Relaxed structures from a DFT study of these cases:
- SiH4 adsorbed on bare Si(100), with buckled dimers (p(2×2))
- the reaction SiH4 → SiH3* + H* on bare Si(100), with buckled dimers (p(2×2))

They can include metastable forms and reference structures, such as a clean host or a free molecule. Learned potentials proposed many of the starting structures, and made any amorphous part.

A slab (H20Si57), relaxed in r2SCAN+rVV10 with the first 32 atoms held:
77
Lattice="10.8715 0 0 0 10.8715 0 0 0 27.5" pbc="T T F"
H 0.814 0.798 6.007
H 6.227 0.815 6
H 1.92 1.904 6.007
H 7.338 1.927 6
H 3.515 3.532 6.007
H 8.969 3.509 6
H 4.622 4.638 6.007
H 10.08 4.62 6
H 6.25 6.233 6.007
H 0.791 6.251 6
H 7.356 7.339 6.007
H 1.903 7.362 6
H 3.533 8.945 6
H 8.951 8.968 6.007
H 4.644 10.056 6
H 10.057 10.074 6.007
Si 0 0 6.928
Si 5.436 0 6.928
Si 2.718 2.718 6.928
Si 8.154 2.718 6.928
Si 0 5.436 6.928
Si 5.436 5.436 6.928
Si 2.718 8.154 6.928
Si 8.154 8.154 6.928
Si 4.077 1.359 8.287
Si 9.513 1.359 8.287
Si 1.359 4.077 8.287
Si 6.795 4.077 8.287
Si 4.077 6.795 8.287
Si 9.513 6.795 8.287
Si 1.359 9.513 8.287
Si 6.795 9.513 8.287
Si 8.145 0.013 9.644
Si 5.481 2.674 9.645
Si 10.827 2.763 9.642
Si 2.706 5.445 9.643
Si 8.164 5.426 9.644
Si 0.045 8.108 9.645
Si 5.388 8.202 9.638
Si 2.729 10.861 9.644
Si 1.339 1.38 10.9
Si 4.096 4.057 10.903
Si 6.769 6.821 10.892
Si 9.533 9.494 10.904
Si 6.819 1.339 11.101
Si 9.494 4.096 11.097
Si 1.379 6.771 11.1
Si 4.056 9.534 11.099
Si 2.72 2.712 12.23
Si 5.433 5.441 12.217
Si 8.149 8.157 12.217
Si 0.007 10.87 12.23
Si 8.158 2.721 12.509
Si 10.869 5.432 12.509
Si 2.726 8.143 12.503
Si 5.447 10.864 12.503
Si 6.643 4.104 13.727
Si 9.486 6.947 13.727
Si 9.666 1.353 13.762
Si 4.096 1.505 13.755
Si 1.365 3.924 13.762
Si 4.246 6.804 13.765
Si 6.786 9.344 13.765
Si 1.214 9.494 13.756
Si 2.049 0.669 14.485
Si 3.43 4.744 14.479
Si 8.845 10.159 14.479
Si 7.49 6.1 14.644
Si 0.479 2.239 15.203
Si 5.007 3.176 15.192
Si 10.414 8.583 15.191
Si 5.854 7.736 15.28
H 8.51 3.321 16.166
H 10.271 5.085 16.175
H 7.931 5.659 16.34
Si 9.001 4.589 16.733
H 8.973 4.608 18.212

A slab (H20Si57), relaxed in r2SCAN+rVV10 with the first 32 atoms held:
77
Lattice="10.8715 0 0 0 10.8715 0 0 0 27.5" pbc="T T F"
H 0.814 0.798 6.007
H 6.227 0.815 6
H 1.92 1.904 6.007
H 7.338 1.927 6
H 3.515 3.532 6.007
H 8.969 3.509 6
H 4.622 4.638 6.007
H 10.08 4.62 6
H 6.25 6.233 6.007
H 0.791 6.251 6
H 7.356 7.339 6.007
H 1.903 7.362 6
H 3.533 8.945 6
H 8.951 8.968 6.007
H 4.644 10.056 6
H 10.057 10.074 6.007
Si 0 0 6.928
Si 5.436 0 6.928
Si 2.718 2.718 6.928
Si 8.154 2.718 6.928
Si 0 5.436 6.928
Si 5.436 5.436 6.928
Si 2.718 8.154 6.928
Si 8.154 8.154 6.928
Si 4.077 1.359 8.287
Si 9.513 1.359 8.287
Si 1.359 4.077 8.287
Si 6.795 4.077 8.287
Si 4.077 6.795 8.287
Si 9.513 6.795 8.287
Si 1.359 9.513 8.287
Si 6.795 9.513 8.287
Si 8.134 0.02 9.635
Si 5.479 2.676 9.637
Si 10.831 2.754 9.644
Si 2.715 5.439 9.649
Si 8.166 5.433 9.649
Si 0.049 8.105 9.638
Si 5.401 8.195 9.644
Si 2.722 10.86 9.65
Si 1.346 1.388 10.927
Si 4.107 4.047 10.913
Si 6.766 6.808 10.927
Si 9.527 9.498 10.873
Si 6.809 1.345 11.092
Si 9.499 4.096 11.086
Si 1.382 6.772 11.095
Si 4.058 9.527 11.086
Si 8.17 8.175 12.219
Si 10.85 10.855 12.219
Si 2.714 2.727 12.254
Si 5.427 5.44 12.254
Si 5.409 0.02 12.487
Si 8.134 2.745 12.487
Si 0.036 5.396 12.496
Si 2.758 8.118 12.496
Si 9.651 1.405 13.735
Si 9.48 6.859 13.698
Si 6.749 9.375 13.735
Si 1.295 9.546 13.698
Si 4.1 1.53 13.786
Si 1.45 3.97 13.774
Si 6.624 4.054 13.786
Si 4.184 6.704 13.774
Si 2.04 0.744 14.479
Si 7.41 6.115 14.478
Si 8.705 10.32 14.511
Si 10.367 8.659 14.935
Si 3.263 4.892 14.98
Si 0.453 2.3 15.158
Si 5.854 7.701 15.158
Si 4.983 3.171 15.265
H 2.81 5.344 16.331
H 1.029 7.117 17.164
Si 10.854 8.17 17.168
H 9.643 7.662 17.861
H 0.496 9.378 17.862

A slab (H20Si57), relaxed in r2SCAN+rVV10 with the first 32 atoms held:
77
Lattice="10.8715 0 0 0 10.8715 0 0 0 27.5" pbc="T T F"
H 0.814 0.798 6.007
H 6.227 0.815 6
H 1.92 1.904 6.007
H 7.338 1.927 6
H 3.515 3.532 6.007
H 8.969 3.509 6
H 4.622 4.638 6.007
H 10.08 4.62 6
H 6.25 6.233 6.007
H 0.791 6.251 6
H 7.356 7.339 6.007
H 1.903 7.362 6
H 3.533 8.945 6
H 8.951 8.968 6.007
H 4.644 10.056 6
H 10.057 10.074 6.007
Si 0 0 6.928
Si 5.436 0 6.928
Si 2.718 2.718 6.928
Si 8.154 2.718 6.928
Si 0 5.436 6.928
Si 5.436 5.436 6.928
Si 2.718 8.154 6.928
Si 8.154 8.154 6.928
Si 4.077 1.359 8.287
Si 9.513 1.359 8.287
Si 1.359 4.077 8.287
Si 6.795 4.077 8.287
Si 4.077 6.795 8.287
Si 9.513 6.795 8.287
Si 1.359 9.513 8.287
Si 6.795 9.513 8.287
Si 8.144 0.011 9.645
Si 5.484 2.67 9.639
Si 10.827 2.764 9.644
Si 2.708 5.446 9.644
Si 8.165 5.426 9.644
Si 0.045 8.109 9.642
Si 5.39 8.2 9.643
Si 2.728 10.86 9.644
Si 1.338 1.38 10.903
Si 4.102 4.053 10.895
Si 6.774 6.816 10.901
Si 9.534 9.491 10.902
Si 6.816 1.338 11.1
Si 9.49 4.098 11.1
Si 1.379 6.776 11.098
Si 4.056 9.535 11.1
Si 10.869 0.002 12.229
Si 2.72 2.718 12.218
Si 5.438 5.437 12.219
Si 8.151 8.157 12.228
Si 5.431 0.006 12.508
Si 8.147 2.723 12.508
Si -0.001 5.439 12.505
Si 2.716 8.154 12.506
Si 1.374 3.924 13.73
Si 4.233 6.783 13.733
Si 9.657 1.365 13.761
Si 4.081 1.524 13.762
Si 6.629 4.072 13.762
Si 9.508 6.944 13.759
Si 6.788 9.366 13.762
Si 1.209 9.515 13.761
Si 2.025 0.705 14.483
Si 7.443 6.131 14.481
Si 8.848 10.176 14.497
Si 3.372 4.783 14.618
Si 0.456 2.282 15.19
Si 5.87 7.702 15.204
Si 10.422 8.601 15.212
Si 5.005 3.149 15.258
H 2.71 5.435 16.159
Si 3.064 5.099 17.629
H 2.74 3.678 17.841
H 4.485 5.432 17.824
H 2.158 6.008 18.369

A slab (H20Si57), relaxed in r2SCAN+rVV10 with the first 32 atoms held:
77
Lattice="10.8715 0 0 0 10.8715 0 0 0 27.5" pbc="T T F"
H 0.814 0.798 6.007
H 6.227 0.815 6
H 1.92 1.904 6.007
H 7.338 1.927 6
H 3.515 3.532 6.007
H 8.969 3.509 6
H 4.622 4.638 6.007
H 10.08 4.62 6
H 6.25 6.233 6.007
H 0.791 6.251 6
H 7.356 7.339 6.007
H 1.903 7.362 6
H 3.533 8.945 6
H 8.951 8.968 6.007
H 4.644 10.056 6
H 10.057 10.074 6.007
Si 0 0 6.928
Si 5.436 0 6.928
Si 2.718 2.718 6.928
Si 8.154 2.718 6.928
Si 0 5.436 6.928
Si 5.436 5.436 6.928
Si 2.718 8.154 6.928
Si 8.154 8.154 6.928
Si 4.077 1.359 8.287
Si 9.513 1.359 8.287
Si 1.359 4.077 8.287
Si 6.795 4.077 8.287
Si 4.077 6.795 8.287
Si 9.513 6.795 8.287
Si 1.359 9.513 8.287
Si 6.795 9.513 8.287
Si 8.14 0.01 9.638
Si 5.478 2.685 9.641
Si 10.83 2.76 9.643
Si 8.169 5.419 9.645
Si 0.041 8.109 9.639
Si 5.391 8.195 9.641
Si 2.723 10.864 9.645
Si 2.719 5.445 9.653
Si 1.346 1.389 10.912
Si 4.112 4.057 10.933
Si 6.765 6.798 10.897
Si 9.533 9.497 10.9
Si 6.813 1.345 11.079
Si 9.5 4.094 11.101
Si 1.373 6.774 11.088
Si 4.05 9.528 11.091
Si 10.867 0.002 12.232
Si 2.704 2.735 12.242
Si 8.148 8.141 12.201
Si 5.445 5.461 12.269
Si 5.409 0.034 12.472
Si 8.156 2.705 12.493
Si 0.029 5.415 12.504
Si 2.7 8.156 12.497
Si 4.104 6.702 13.74
Si 9.525 6.931 13.714
Si 6.824 9.444 13.685
Si 9.669 1.377 13.767
Si 4.066 1.517 13.763
Si 1.432 3.961 13.769
Si 6.637 4.01 13.781
Si 1.203 9.516 13.756
Si 2.013 0.71 14.479
Si 7.559 5.985 14.494
Si 8.881 10.187 14.488
Si 5.913 7.653 14.914
Si 3.24 4.889 14.975
Si 0.465 2.298 15.179
Si 4.955 3.165 15.226
Si 10.415 8.583 15.192
H 2.802 5.352 16.326
Si 5.543 8.184 17.16
H 4.487 9.228 17.217
H 6.791 8.718 17.762
H 5.097 6.987 17.914

A slab (H20Si57), relaxed in r2SCAN+rVV10 with the first 32 atoms held:
77
Lattice="10.8715 0 0 0 10.8715 0 0 0 27.5" pbc="T T F"
H 0.814 0.798 6.007
H 6.227 0.815 6
H 1.92 1.904 6.007
H 7.338 1.927 6
H 3.515 3.532 6.007
H 8.969 3.509 6
H 4.622 4.638 6.007
H 10.08 4.62 6
H 6.25 6.233 6.007
H 0.791 6.251 6
H 7.356 7.339 6.007
H 1.903 7.362 6
H 3.533 8.945 6
H 8.951 8.968 6.007
H 4.644 10.056 6
H 10.057 10.074 6.007
Si 0 0 6.928
Si 5.436 0 6.928
Si 2.718 2.718 6.928
Si 8.154 2.718 6.928
Si 0 5.436 6.928
Si 5.436 5.436 6.928
Si 2.718 8.154 6.928
Si 8.154 8.154 6.928
Si 4.077 1.359 8.287
Si 9.513 1.359 8.287
Si 1.359 4.077 8.287
Si 6.795 4.077 8.287
Si 4.077 6.795 8.287
Si 9.513 6.795 8.287
Si 1.359 9.513 8.287
Si 6.795 9.513 8.287
Si 8.144 0.011 9.644
Si 5.484 2.669 9.639
Si 10.827 2.764 9.644
Si 2.708 5.445 9.644
Si 8.166 5.426 9.644
Si 0.045 8.109 9.642
Si 5.39 8.2 9.644
Si 2.727 10.862 9.646
Si 1.339 1.383 10.907
Si 4.102 4.051 10.895
Si 6.776 6.817 10.901
Si 9.535 9.492 10.901
Si 6.816 1.337 11.099
Si 9.49 4.098 11.101
Si 1.379 6.775 11.097
Si 4.054 9.535 11.101
Si 10.868 0.002 12.23
Si 2.721 2.721 12.226
Si 5.441 5.432 12.215
Si 8.152 8.159 12.228
Si 5.429 0.008 12.508
Si 8.147 2.722 12.507
Si 0 5.439 12.506
Si 2.714 8.153 12.507
Si 1.371 3.929 13.74
Si 4.23 6.773 13.724
Si 9.659 1.367 13.761
Si 4.085 1.526 13.768
Si 6.628 4.067 13.762
Si 9.509 6.945 13.758
Si 6.785 9.366 13.759
Si 1.208 9.516 13.762
Si 2.025 0.709 14.481
Si 7.447 6.124 14.477
Si 8.841 10.181 14.494
Si 3.377 4.777 14.62
Si 0.454 2.282 15.199
Si 5.871 7.692 15.189
Si 10.414 8.609 15.209
Si 5.008 3.148 15.269
H 2.781 5.233 16.306
H 2.487 7.644 16.418
Si 2.513 6.424 17.245
H 1.201 6.113 17.848
H 3.614 6.411 18.228

A slab (H20Si57), relaxed in r2SCAN+rVV10 with the first 32 atoms held:
77
Lattice="10.8715 0 0 0 10.8715 0 0 0 27.5" pbc="T T F"
H 0.814 0.798 6.007
H 6.227 0.815 6
H 1.92 1.904 6.007
H 7.338 1.927 6
H 3.515 3.532 6.007
H 8.969 3.509 6
H 4.622 4.638 6.007
H 10.08 4.62 6
H 6.25 6.233 6.007
H 0.791 6.251 6
H 7.356 7.339 6.007
H 1.903 7.362 6
H 3.533 8.945 6
H 8.951 8.968 6.007
H 4.644 10.056 6
H 10.057 10.074 6.007
Si 0 0 6.928
Si 5.436 0 6.928
Si 2.718 2.718 6.928
Si 8.154 2.718 6.928
Si 0 5.436 6.928
Si 5.436 5.436 6.928
Si 2.718 8.154 6.928
Si 8.154 8.154 6.928
Si 4.077 1.359 8.287
Si 9.513 1.359 8.287
Si 1.359 4.077 8.287
Si 6.795 4.077 8.287
Si 4.077 6.795 8.287
Si 9.513 6.795 8.287
Si 1.359 9.513 8.287
Si 6.795 9.513 8.287
Si 8.141 0.009 9.645
Si 5.48 2.673 9.645
Si 10.823 2.767 9.637
Si 2.71 5.449 9.645
Si 8.165 5.425 9.643
Si 0.046 8.11 9.645
Si 5.392 8.198 9.642
Si 2.729 10.861 9.644
Si 1.334 1.385 10.891
Si 4.098 4.058 10.905
Si 6.775 6.815 10.902
Si 9.531 9.491 10.905
Si 6.814 1.335 11.101
Si 9.492 4.098 11.098
Si 1.384 6.776 11.101
Si 4.058 9.532 11.098
Si 10.869 0.005 12.216
Si 2.713 2.72 12.217
Si 5.443 5.433 12.232
Si 8.156 8.146 12.233
Si 8.162 2.707 12.502
Si 0.012 5.428 12.502
Si 2.723 8.158 12.511
Si 5.432 10.867 12.512
Si 4.047 1.512 13.73
Si 1.208 9.544 13.729
Si 9.678 1.367 13.761
Si 1.351 3.911 13.762
Si 6.653 4.058 13.758
Si 4.231 6.789 13.764
Si 9.533 6.937 13.759
Si 6.8 9.359 13.765
Si 3.41 4.726 14.48
Si 7.486 6.106 14.489
Si 8.864 10.18 14.48
Si 2.052 0.667 14.65
Si 4.977 3.149 15.189
Si 5.915 7.675 15.206
Si 10.442 8.615 15.189
Si 0.412 2.306 15.273
H 3.08 8.755 16.171
H 4.836 10.524 16.186
H 2.494 0.219 16.346
Si 3.566 10.024 16.741
H 3.534 10.043 18.221

A slab (H20Si57), relaxed in r2SCAN+rVV10 with the first 32 atoms held:
77
Lattice="10.8715 0 0 0 10.8715 0 0 0 27.5" pbc="T T F"
H 0.814 0.798 6.007
H 6.227 0.815 6
H 1.92 1.904 6.007
H 7.338 1.927 6
H 3.515 3.532 6.007
H 8.969 3.509 6
H 4.622 4.638 6.007
H 10.08 4.62 6
H 6.25 6.233 6.007
H 0.791 6.251 6
H 7.356 7.339 6.007
H 1.903 7.362 6
H 3.533 8.945 6
H 8.951 8.968 6.007
H 4.644 10.056 6
H 10.057 10.074 6.007
Si 0 0 6.928
Si 5.436 0 6.928
Si 2.718 2.718 6.928
Si 8.154 2.718 6.928
Si 0 5.436 6.928
Si 5.436 5.436 6.928
Si 2.718 8.154 6.928
Si 8.154 8.154 6.928
Si 4.077 1.359 8.287
Si 9.513 1.359 8.287
Si 1.359 4.077 8.287
Si 6.795 4.077 8.287
Si 4.077 6.795 8.287
Si 9.513 6.795 8.287
Si 1.359 9.513 8.287
Si 6.795 9.513 8.287
Si 8.147 0.007 9.647
Si 5.48 2.674 9.637
Si 10.832 2.761 9.645
Si 8.165 5.426 9.646
Si 2.7 5.454 9.641
Si 0.046 8.107 9.643
Si 5.395 8.193 9.645
Si 2.728 10.86 9.647
Si 1.342 1.378 10.914
Si 4.094 4.061 10.889
Si 6.776 6.812 10.914
Si 9.538 9.488 10.907
Si 6.813 1.341 11.094
Si 9.5 4.1 11.096
Si 1.375 6.78 11.108
Si 4.053 9.523 11.098
Si 2.698 2.753 12.217
Si 5.405 5.455 12.218
Si 8.157 8.154 12.241
Si 0 10.87 12.24
Si 8.163 2.712 12.495
Si 0.002 5.432 12.52
Si 2.721 8.15 12.522
Si 5.441 10.863 12.493
Si 4.025 1.467 13.708
Si 6.686 4.127 13.71
Si 9.66 1.359 13.771
Si 1.405 3.955 13.762
Si 4.198 6.747 13.762
Si 9.517 6.945 13.778
Si 6.797 9.37 13.77
Si 1.204 9.505 13.778
Si 1.964 0.712 14.499
Si 7.441 6.184 14.506
Si 8.85 10.178 14.513
Si 3.183 4.97 14.943
Si 4.884 3.266 14.972
Si 0.435 2.312 15.196
Si 5.843 7.72 15.189
Si 10.423 8.601 15.23
H 2.83 5.325 16.349
H 6.689 1.515 16.841
Si 5.628 2.536 17.062
H 4.521 1.915 17.832
H 6.205 3.665 17.836

A slab (H20Si57), relaxed in r2SCAN+rVV10 with the first 32 atoms held:
77
Lattice="10.8715 0 0 0 10.8715 0 0 0 27.5" pbc="T T F"
H 0.814 0.798 6.007
H 6.227 0.815 6
H 1.92 1.904 6.007
H 7.338 1.927 6
H 3.515 3.532 6.007
H 8.969 3.509 6
H 4.622 4.638 6.007
H 10.08 4.62 6
H 6.25 6.233 6.007
H 0.791 6.251 6
H 7.356 7.339 6.007
H 1.903 7.362 6
H 3.533 8.945 6
H 8.951 8.968 6.007
H 4.644 10.056 6
H 10.057 10.074 6.007
Si 0 0 6.928
Si 5.436 0 6.928
Si 2.718 2.718 6.928
Si 8.154 2.718 6.928
Si 0 5.436 6.928
Si 5.436 5.436 6.928
Si 2.718 8.154 6.928
Si 8.154 8.154 6.928
Si 4.077 1.359 8.287
Si 9.513 1.359 8.287
Si 1.359 4.077 8.287
Si 6.795 4.077 8.287
Si 4.077 6.795 8.287
Si 9.513 6.795 8.287
Si 1.359 9.513 8.287
Si 6.795 9.513 8.287
Si 8.14 0.01 9.638
Si 5.478 2.685 9.641
Si 10.83 2.759 9.643
Si 8.169 5.419 9.644
Si 0.041 8.109 9.639
Si 5.39 8.195 9.64
Si 2.723 10.864 9.645
Si 2.72 5.444 9.653
Si 1.347 1.39 10.912
Si 4.114 4.058 10.933
Si 6.765 6.799 10.897
Si 9.534 9.498 10.899
Si 6.812 1.345 11.078
Si 9.499 4.094 11.1
Si 1.374 6.774 11.087
Si 4.05 9.528 11.091
Si 10.869 0.002 12.231
Si 2.705 2.736 12.242
Si 8.148 8.143 12.2
Si 5.447 5.462 12.27
Si 5.408 0.033 12.472
Si 8.155 2.704 12.492
Si 0.029 5.414 12.502
Si 2.7 8.156 12.497
Si 4.104 6.702 13.74
Si 9.525 6.93 13.711
Si 6.824 9.444 13.684
Si 9.669 1.376 13.766
Si 4.064 1.515 13.762
Si 1.43 3.961 13.768
Si 6.636 4.006 13.782
Si 1.202 9.514 13.757
Si 2.011 0.708 14.479
Si 7.557 5.984 14.486
Si 8.883 10.184 14.486
Si 5.914 7.653 14.913
Si 3.237 4.89 14.974
Si 0.463 2.298 15.177
Si 4.952 3.165 15.225
Si 10.415 8.578 15.192
H 2.799 5.353 16.325
Si 5.569 8.16 17.168
H 4.511 9.199 17.26
H 6.826 8.688 17.758
H 5.14 6.949 17.911

A slab (H20Si57), relaxed in r2SCAN+rVV10 with the first 32 atoms held:
77
Lattice="10.8715 0 0 0 10.8715 0 0 0 27.5" pbc="T T F"
H 0.814 0.797 6.007
H 6.227 0.815 6
H 1.92 1.904 6.007
H 7.338 1.927 6
H 3.515 3.532 6.007
H 8.969 3.509 6
H 4.622 4.638 6.007
H 10.08 4.62 6
H 6.25 6.233 6.007
H 0.791 6.251 6
H 7.356 7.339 6.007
H 1.903 7.362 6
H 3.533 8.945 6
H 8.951 8.968 6.007
H 4.644 10.056 6
H 10.057 10.074 6.007
Si 0 0 6.928
Si 5.436 0 6.928
Si 2.718 2.718 6.928
Si 8.154 2.718 6.928
Si 0 5.436 6.928
Si 5.436 5.436 6.928
Si 2.718 8.154 6.928
Si 8.154 8.154 6.928
Si 4.077 1.359 8.287
Si 9.513 1.359 8.287
Si 1.359 4.077 8.287
Si 6.795 4.077 8.287
Si 4.077 6.795 8.287
Si 9.513 6.795 8.287
Si 1.359 9.513 8.287
Si 6.795 9.513 8.287
Si 8.143 0.012 9.643
Si 5.472 2.688 9.642
Si 10.834 2.759 9.642
Si 8.17 5.417 9.645
Si 2.703 5.452 9.646
Si 0.037 8.113 9.643
Si 5.401 8.182 9.644
Si 2.727 10.861 9.645
Si 1.344 1.381 10.913
Si 4.093 4.068 10.913
Si 6.776 6.79 10.914
Si 9.526 9.493 10.911
Si 6.816 1.355 11.082
Si 9.508 4.096 11.097
Si 1.366 6.778 11.098
Si 4.057 9.518 11.083
Si 10.869 0.001 12.238
Si 2.698 2.749 12.229
Si 5.429 5.432 12.249
Si 8.169 8.122 12.221
Si 5.439 0.001 12.461
Si 8.17 2.709 12.495
Si 0.004 5.433 12.519
Si 2.711 8.158 12.497
Si 4.038 1.449 13.715
Si 6.737 4.137 13.737
Si 4.144 6.721 13.731
Si 6.841 9.416 13.701
Si 9.671 1.37 13.774
Si 1.401 3.956 13.761
Si 9.487 6.924 13.752
Si 1.211 9.511 13.765
Si 1.975 0.71 14.493
Si 8.898 10.172 14.492
Si 4.899 3.266 14.907
Si 3.185 4.945 14.944
Si 7.663 5.962 14.863
Si 5.948 7.63 14.953
Si 0.446 2.311 15.201
Si 10.432 8.575 15.187
H 2.836 5.315 16.346
Si 5.412 8.324 17.118
H 4.331 9.346 17.063
H 6.613 8.93 17.75
H 4.951 7.178 17.941
